Relaxed structures from a DFT study of SF6 adsorbed on bare anatase TiO2(101)

They can include metastable forms and reference structures, such as a clean host or a free molecule. Learned potentials proposed many of the starting structures, and made any amorphous part.

A slab (F6O96STi48), relaxed in r2SCAN+rVV10 with the first 36 atoms held:
151
Lattice="11.3252 0 0 0 10.2475 0 0 0 34" pbc="T T F"
O 3.773 1.525 5
O 7.548 1.525 5
O 11.323 1.525 5
O 1.885 6.649 5
O 5.661 6.649 5
O 9.436 6.649 5
O 1.886 3.627 5.66
O 5.661 3.627 5.66
O 9.436 3.627 5.66
O 3.773 8.751 5.66
O 7.548 8.751 5.66
O 11.323 8.751 5.66
Ti 3.774 3.12 5.878
Ti 7.549 3.12 5.878
Ti 11.324 3.12 5.878
Ti 1.886 8.243 5.878
Ti 5.661 8.243 5.878
Ti 9.436 8.243 5.878
Ti 3.773 0.345 6.408
Ti 7.548 0.345 6.408
Ti 11.323 0.345 6.408
O 3.773 5.083 6.402
O 7.548 5.083 6.402
O 11.323 5.083 6.402
Ti 1.885 5.469 6.408
Ti 5.66 5.469 6.408
Ti 9.435 5.469 6.408
O 1.886 10.207 6.402
O 5.661 10.207 6.402
O 9.436 10.207 6.402
O 3.773 2.171 7.378
O 7.549 2.171 7.378
O 11.324 2.171 7.378
O 1.886 7.295 7.378
O 5.661 7.295 7.378
O 9.436 7.295 7.378
O 1.886 5.04 8.451
O 5.661 5.04 8.45
O 9.436 5.04 8.45
O 3.774 10.162 8.453
O 7.548 10.163 8.451
O 11.324 10.163 8.451
Ti 3.773 1.666 9.321
Ti 7.549 1.668 9.322
Ti 11.324 1.668 9.322
Ti 1.886 6.792 9.322
Ti 5.661 6.793 9.321
Ti 9.436 6.793 9.322
O 1.886 2.068 9.371
O 5.661 2.068 9.37
O 9.436 2.068 9.37
O 3.774 7.192 9.371
O 7.549 7.193 9.37
O 11.324 7.193 9.37
O -0.001 3.564 9.942
O 3.774 3.564 9.941
O 7.549 3.564 9.941
O 1.887 8.688 9.944
O 5.661 8.688 9.944
O 9.436 8.688 9.944
Ti 1.887 3.949 9.99
Ti 5.66 3.949 9.989
Ti 9.436 3.95 9.989
Ti -0.001 9.074 9.991
Ti 3.774 9.073 9.995
Ti 7.549 9.074 9.99
O 3.773 0.605 10.846
O 7.549 0.607 10.844
O 11.324 0.607 10.844
O 1.887 5.731 10.845
O 5.661 5.731 10.844
O 9.437 5.73 10.843
O 1.887 3.525 11.958
O 5.661 3.525 11.957
O 9.437 3.525 11.958
O 0.002 8.649 11.96
O 3.774 8.645 11.966
O 7.547 8.649 11.96
Ti -0.001 0.183 12.814
Ti 3.774 0.179 12.815
Ti 7.549 0.183 12.814
Ti 1.887 5.308 12.812
Ti 5.662 5.308 12.811
Ti 9.437 5.307 12.812
O 1.887 0.568 12.861
O 5.661 0.568 12.859
O 9.437 0.569 12.86
O 0 5.694 12.86
O 3.775 5.694 12.863
O 7.549 5.695 12.859
O -0.001 2.064 13.435
O 3.774 2.063 13.434
O 7.549 2.064 13.434
O 1.887 7.186 13.443
O 5.662 7.186 13.444
O 9.437 7.189 13.43
Ti 1.887 2.464 13.481
Ti 5.661 2.463 13.478
Ti 9.437 2.466 13.482
Ti -0.001 7.589 13.484
Ti 3.774 7.587 13.497
Ti 7.55 7.589 13.483
O 1.886 4.217 14.349
O 5.664 4.216 14.347
O 9.438 4.218 14.349
O 3.774 9.342 14.356
O 7.549 9.344 14.352
O 11.323 9.343 14.352
O 1.887 1.966 15.428
O 5.661 1.965 15.425
O 9.437 1.964 15.43
O 3.773 7.087 15.446
O 7.563 7.094 15.428
O 11.315 7.092 15.429
Ti 1.889 3.799 16.388
Ti 5.662 3.799 16.382
Ti 9.439 3.792 16.394
O 3.775 4.19 16.382
O 7.553 4.182 16.384
O 11.324 4.183 16.384
Ti 0 8.919 16.396
Ti 3.773 8.918 16.398
Ti 7.547 8.919 16.396
O 1.886 9.311 16.39
O 5.661 9.309 16.391
O 9.436 9.308 16.394
Ti 1.887 1.022 16.93
Ti 5.66 1.022 16.928
Ti 9.436 1.017 16.93
Ti 7.555 6.14 16.923
Ti 11.323 6.141 16.926
Ti 3.775 6.141 16.957
O 1.88 5.64 17.141
O 5.672 5.641 17.129
O 0 0.514 17.156
O 3.774 0.515 17.157
O 7.548 0.514 17.155
O 9.438 5.632 17.16
O 1.891 2.624 17.802
O 5.659 2.624 17.797
O 9.438 2.617 17.805
O 0.002 7.741 17.804
O 7.543 7.739 17.804
O 3.771 7.754 17.814
F 3.785 5.115 19.261
F 5.404 6.492 19.985
F 5.582 4.309 20.311
S 4.514 5.398 20.669
F 3.426 6.482 20.987
F 3.607 4.296 21.319
F 5.211 5.663 22.047

A slab (F6O96STi48), relaxed in r2SCAN+rVV10 with the first 36 atoms held:
151
Lattice="11.3252 0 0 0 10.2475 0 0 0 34" pbc="T T F"
O 3.773 1.525 5
O 7.548 1.525 5
O 11.323 1.525 5
O 1.885 6.649 5
O 5.661 6.649 5
O 9.436 6.649 5
O 1.886 3.627 5.66
O 5.661 3.627 5.66
O 9.436 3.627 5.66
O 3.773 8.751 5.66
O 7.548 8.751 5.66
O 11.323 8.751 5.66
Ti 3.774 3.12 5.878
Ti 7.549 3.12 5.878
Ti 11.324 3.12 5.878
Ti 1.886 8.243 5.878
Ti 5.661 8.243 5.878
Ti 9.436 8.243 5.878
Ti 3.773 0.345 6.408
Ti 7.548 0.345 6.408
Ti 11.323 0.345 6.408
O 3.773 5.083 6.402
O 7.548 5.083 6.402
O 11.323 5.083 6.402
Ti 1.885 5.469 6.408
Ti 5.66 5.469 6.408
Ti 9.435 5.469 6.408
O 1.886 10.207 6.402
O 5.661 10.207 6.402
O 9.436 10.207 6.402
O 3.773 2.171 7.378
O 7.549 2.171 7.378
O 11.324 2.171 7.378
O 1.886 7.295 7.378
O 5.661 7.295 7.378
O 9.436 7.295 7.378
O 1.886 5.039 8.452
O 5.661 5.039 8.451
O 9.436 5.039 8.451
O 3.773 10.164 8.451
O 7.548 10.164 8.45
O 11.323 10.164 8.451
Ti 3.773 1.669 9.321
Ti 7.549 1.669 9.321
Ti 11.324 1.669 9.321
Ti 1.886 6.79 9.322
Ti 5.661 6.792 9.322
Ti 9.436 6.792 9.322
O 1.886 2.069 9.371
O 5.661 2.069 9.37
O 9.436 2.069 9.371
O 3.773 7.192 9.371
O 7.548 7.192 9.37
O 11.324 7.191 9.371
O 3.773 3.564 9.944
O 7.548 3.564 9.944
O 11.324 3.564 9.945
O 1.886 8.688 9.941
O 5.661 8.688 9.942
O 9.436 8.688 9.942
Ti 1.886 3.949 9.994
Ti 5.661 3.95 9.991
Ti 9.436 3.95 9.991
Ti -0.001 9.073 9.989
Ti 3.773 9.073 9.989
Ti 7.549 9.074 9.989
O -0.001 0.607 10.845
O 3.773 0.608 10.844
O 7.549 0.607 10.844
O 1.885 5.729 10.846
O 5.661 5.731 10.844
O 9.436 5.731 10.845
O 1.886 3.522 11.966
O 5.659 3.525 11.96
O 9.438 3.525 11.961
O -0.001 8.649 11.957
O 3.772 8.649 11.956
O 7.548 8.649 11.959
Ti 3.773 0.185 12.81
Ti 7.548 0.184 12.812
Ti 11.324 0.184 12.811
Ti 1.885 5.303 12.815
Ti 5.661 5.307 12.814
Ti 9.435 5.307 12.815
O 1.886 0.57 12.864
O 5.661 0.572 12.859
O 9.436 0.571 12.86
O 3.773 5.692 12.859
O 7.548 5.693 12.861
O 11.323 5.692 12.861
O 3.773 2.062 13.445
O 7.549 2.066 13.431
O 11.323 2.063 13.441
O 1.885 7.187 13.434
O 5.661 7.188 13.433
O 9.436 7.188 13.434
Ti 1.885 2.464 13.496
Ti 5.661 2.466 13.484
Ti 9.436 2.465 13.484
Ti 3.773 7.586 13.478
Ti 7.548 7.59 13.482
Ti 11.324 7.588 13.48
O 3.777 9.339 14.346
O 7.548 9.342 14.35
O 11.32 9.34 14.348
O 1.886 4.219 14.356
O 5.66 4.22 14.353
O 9.436 4.219 14.353
O 1.878 1.966 15.445
O 5.676 1.97 15.429
O 9.429 1.968 15.43
O 3.773 7.089 15.426
O 7.548 7.089 15.431
O 11.323 7.089 15.428
Ti 1.885 3.793 16.401
Ti 5.659 3.796 16.397
Ti 9.436 3.795 16.397
O 3.773 4.187 16.392
O 7.547 4.186 16.395
O 11.323 4.185 16.394
Ti -0.001 8.922 16.386
Ti 3.771 8.925 16.379
Ti 7.548 8.916 16.395
O 1.885 9.314 16.373
O 5.663 9.306 16.387
O 9.434 9.307 16.384
Ti 5.665 1.018 16.924
Ti 9.434 1.017 16.928
Ti -0.001 6.145 16.93
Ti 3.771 6.148 16.929
Ti 7.548 6.141 16.93
Ti 1.885 1.017 16.953
O 3.78 0.522 17.119
O 11.317 0.515 17.144
O 7.549 0.509 17.16
O 1.886 5.64 17.157
O 5.659 5.64 17.156
O 9.436 5.638 17.155
O 1.889 2.625 17.816
O 5.654 2.616 17.804
O 9.437 2.617 17.804
O 0.003 7.748 17.801
O 7.548 7.742 17.806
O 3.764 7.752 17.797
F 1.894 10.083 19.237
F 4.005 9.915 19.974
F 2.754 1.391 20.588
F 2.45 8.523 20.723
S 2.61 10.079 20.674
F 1.201 0 21.347
F 3.299 10.074 22.082

A slab (F6O96STi48), relaxed in r2SCAN+rVV10 with the first 36 atoms held:
151
Lattice="11.3252 0 0 0 10.2475 0 0 0 34" pbc="T T F"
O 3.773 1.525 5
O 7.548 1.525 5
O 11.323 1.525 5
O 1.885 6.649 5
O 5.661 6.649 5
O 9.436 6.649 5
O 1.886 3.627 5.66
O 5.661 3.627 5.66
O 9.436 3.627 5.66
O 3.773 8.751 5.66
O 7.548 8.751 5.66
O 11.323 8.751 5.66
Ti 3.774 3.12 5.878
Ti 7.549 3.12 5.878
Ti 11.324 3.12 5.878
Ti 1.886 8.243 5.878
Ti 5.661 8.243 5.878
Ti 9.436 8.243 5.878
Ti 3.773 0.345 6.408
Ti 7.548 0.345 6.408
Ti 11.323 0.345 6.408
O 3.773 5.083 6.402
O 7.548 5.083 6.402
O 11.323 5.083 6.402
Ti 1.885 5.469 6.408
Ti 5.66 5.469 6.408
Ti 9.435 5.469 6.408
O 1.886 10.207 6.402
O 5.661 10.207 6.402
O 9.436 10.207 6.402
O 3.773 2.171 7.378
O 7.549 2.171 7.378
O 11.324 2.171 7.378
O 1.886 7.295 7.378
O 5.661 7.295 7.378
O 9.436 7.295 7.378
O 1.886 5.039 8.452
O 5.66 5.04 8.451
O 9.436 5.04 8.451
O 3.773 10.164 8.451
O 7.548 10.164 8.451
O 11.323 10.164 8.451
Ti 3.773 1.669 9.321
Ti 7.548 1.669 9.321
Ti 11.324 1.669 9.321
Ti 1.886 6.79 9.322
Ti 5.661 6.792 9.322
Ti 9.436 6.792 9.322
O 1.886 2.069 9.371
O 5.661 2.069 9.37
O 9.436 2.069 9.371
O 3.773 7.192 9.371
O 7.548 7.192 9.37
O 11.324 7.192 9.371
O 3.773 3.564 9.944
O 7.548 3.564 9.944
O 11.324 3.564 9.944
O 1.886 8.688 9.942
O 5.661 8.688 9.942
O 9.436 8.688 9.942
Ti 1.886 3.949 9.994
Ti 5.661 3.951 9.991
Ti 9.436 3.95 9.991
Ti 3.773 9.073 9.989
Ti 7.548 9.074 9.989
Ti 11.324 9.074 9.99
O -0.001 0.608 10.845
O 3.773 0.608 10.845
O 7.548 0.607 10.844
O 1.885 5.729 10.846
O 5.661 5.731 10.844
O 9.436 5.731 10.845
O 1.886 3.522 11.966
O 5.659 3.526 11.96
O 9.438 3.526 11.96
O 3.772 8.649 11.957
O 7.548 8.649 11.959
O 11.324 8.649 11.958
Ti 3.773 0.185 12.811
Ti 7.549 0.184 12.812
Ti 11.324 0.185 12.812
Ti 1.885 5.303 12.814
Ti 5.661 5.308 12.814
Ti 9.435 5.308 12.814
O 1.886 0.571 12.863
O 5.661 0.571 12.86
O 9.436 0.571 12.86
O 3.772 5.693 12.86
O 7.548 5.693 12.861
O 11.323 5.692 12.861
O 3.773 2.063 13.444
O 7.548 2.066 13.431
O 11.323 2.063 13.443
O 1.885 7.188 13.434
O 5.661 7.188 13.434
O 9.436 7.188 13.435
Ti 1.886 2.463 13.497
Ti 5.661 2.466 13.483
Ti 9.436 2.466 13.484
Ti 3.772 7.587 13.479
Ti 7.548 7.59 13.482
Ti 11.324 7.588 13.481
O 3.775 9.341 14.348
O 7.549 9.342 14.35
O 11.322 9.341 14.349
O 1.885 4.218 14.355
O 5.66 4.22 14.353
O 9.435 4.22 14.352
O 1.885 1.964 15.446
O 5.673 1.97 15.429
O 9.426 1.969 15.43
O 3.773 7.089 15.426
O 7.548 7.089 15.431
O 11.323 7.091 15.429
Ti 1.883 3.795 16.397
Ti 5.658 3.796 16.397
Ti 9.436 3.797 16.396
O 3.772 4.186 16.392
O 7.547 4.186 16.394
O 11.322 4.188 16.39
Ti 0 8.924 16.388
Ti 3.772 8.924 16.383
Ti 7.549 8.917 16.395
O 1.886 9.316 16.383
O 5.663 9.307 16.385
O 9.434 9.308 16.386
Ti 5.665 1.018 16.925
Ti 9.433 1.018 16.927
Ti 3.771 6.146 16.928
Ti 7.547 6.142 16.93
Ti 11.323 6.147 16.93
Ti 1.885 1.019 16.958
O 3.783 0.518 17.133
O 11.316 0.518 17.14
O 7.549 0.51 17.16
O 1.885 5.641 17.155
O 5.659 5.639 17.156
O 9.435 5.639 17.156
O 1.88 2.633 17.813
O 5.655 2.617 17.805
O 9.438 2.619 17.804
O 0.002 7.749 17.802
O 3.769 7.749 17.797
O 7.548 7.742 17.805
F 1.881 0.013 19.267
F 3.477 1.411 20
F 3.717 9.473 20.268
S 2.627 0.278 20.67
F 1.518 1.325 21.034
F 1.759 9.384 21.306
F 3.34 0.526 22.043

A slab (F6O96STi48), relaxed in r2SCAN+rVV10 with the first 36 atoms held:
151
Lattice="11.3252 0 0 0 10.2475 0 0 0 34" pbc="T T F"
O 3.773 1.525 5
O 7.548 1.525 5
O 11.323 1.525 5
O 1.885 6.649 5
O 5.661 6.649 5
O 9.436 6.649 5
O 1.886 3.627 5.66
O 5.661 3.627 5.66
O 9.436 3.627 5.66
O 3.773 8.751 5.66
O 7.548 8.751 5.66
O 11.323 8.751 5.66
Ti 3.774 3.12 5.878
Ti 7.549 3.12 5.878
Ti 11.324 3.12 5.878
Ti 1.886 8.243 5.878
Ti 5.661 8.243 5.878
Ti 9.436 8.243 5.878
Ti 3.773 0.345 6.408
Ti 7.548 0.345 6.408
Ti 11.323 0.345 6.408
O 3.773 5.083 6.402
O 7.548 5.083 6.402
O 11.323 5.083 6.402
Ti 1.885 5.469 6.408
Ti 5.66 5.469 6.408
Ti 9.435 5.469 6.408
O 1.886 10.207 6.402
O 5.661 10.207 6.402
O 9.436 10.207 6.402
O 3.773 2.171 7.378
O 7.549 2.171 7.378
O 11.324 2.171 7.378
O 1.886 7.295 7.378
O 5.661 7.295 7.378
O 9.436 7.295 7.378
O 1.886 5.039 8.451
O 5.661 5.039 8.451
O 9.436 5.039 8.452
O 3.774 10.164 8.451
O 7.548 10.164 8.451
O 11.323 10.164 8.451
Ti 3.774 1.669 9.321
Ti 7.549 1.669 9.321
Ti 11.324 1.669 9.321
Ti 1.886 6.792 9.322
Ti 5.661 6.792 9.322
Ti 9.436 6.79 9.322
O 1.886 2.069 9.371
O 5.661 2.069 9.37
O 9.436 2.068 9.371
O 3.774 7.192 9.37
O 7.549 7.192 9.371
O 11.323 7.192 9.371
O 3.774 3.564 9.944
O 7.549 3.564 9.944
O 11.324 3.564 9.944
O 1.886 8.688 9.942
O 5.661 8.688 9.942
O 9.436 8.688 9.942
Ti 9.436 3.949 9.994
Ti 1.886 3.95 9.991
Ti 5.661 3.95 9.991
Ti 3.774 9.074 9.989
Ti 7.549 9.073 9.99
Ti 11.323 9.073 9.989
O 3.774 0.607 10.844
O 7.55 0.608 10.845
O 11.323 0.608 10.845
O 1.886 5.731 10.844
O 5.661 5.731 10.845
O 9.436 5.729 10.846
O 1.885 3.525 11.96
O 5.664 3.525 11.96
O 9.436 3.521 11.966
O 3.774 8.649 11.959
O 7.549 8.649 11.959
O 11.323 8.649 11.957
Ti 3.774 0.184 12.812
Ti 7.55 0.184 12.813
Ti 11.324 0.185 12.811
Ti 1.886 5.307 12.814
Ti 5.661 5.307 12.814
Ti 9.436 5.303 12.814
O 1.886 0.571 12.86
O 5.662 0.571 12.86
O 9.437 0.57 12.863
O 3.774 5.693 12.861
O 7.549 5.692 12.862
O 11.323 5.692 12.86
O -0.001 2.062 13.444
O 3.774 2.065 13.431
O 7.549 2.063 13.443
O 1.886 7.188 13.434
O 5.661 7.188 13.435
O 9.436 7.187 13.434
Ti 1.887 2.466 13.483
Ti 5.661 2.465 13.484
Ti 9.436 2.463 13.497
Ti 3.774 7.589 13.482
Ti 7.549 7.588 13.482
Ti 11.323 7.587 13.479
O 0.001 9.34 14.348
O 7.548 9.341 14.349
O 1.885 4.22 14.353
O 5.66 4.219 14.352
O 9.436 4.218 14.355
O 3.774 9.342 14.35
O 1.899 1.97 15.429
O 5.653 1.968 15.43
O 9.436 1.963 15.446
O 3.774 7.089 15.431
O 7.548 7.091 15.429
O 11.324 7.089 15.425
Ti 1.884 3.795 16.397
Ti 5.661 3.796 16.396
Ti 9.434 3.795 16.397
O 3.773 4.185 16.394
O 7.547 4.188 16.39
O 11.323 4.185 16.392
Ti 3.775 8.916 16.395
Ti 7.551 8.923 16.389
Ti 11.323 8.923 16.382
O 1.889 9.307 16.385
O 5.661 9.307 16.386
O 9.437 9.315 16.383
Ti 1.891 1.017 16.925
Ti 5.66 1.018 16.928
Ti 3.773 6.141 16.93
Ti 7.549 6.146 16.93
Ti 11.322 6.145 16.927
Ti 9.437 1.019 16.959
O 0.009 0.518 17.133
O 7.543 0.517 17.143
O 3.775 0.509 17.16
O 1.885 5.638 17.156
O 5.661 5.639 17.156
O 9.436 5.641 17.154
O 1.881 2.616 17.805
O 5.663 2.618 17.804
O 9.431 2.632 17.813
O 3.773 7.742 17.805
O 7.554 7.748 17.802
O 11.32 7.747 17.796
F 9.451 0.007 19.278
F 11 1.451 20.021
F 0.037 9.52 20.175
S 10.235 0.244 20.664
F 9.087 1.213 21.117
F 9.452 9.278 21.274
F 10.984 0.467 22.022
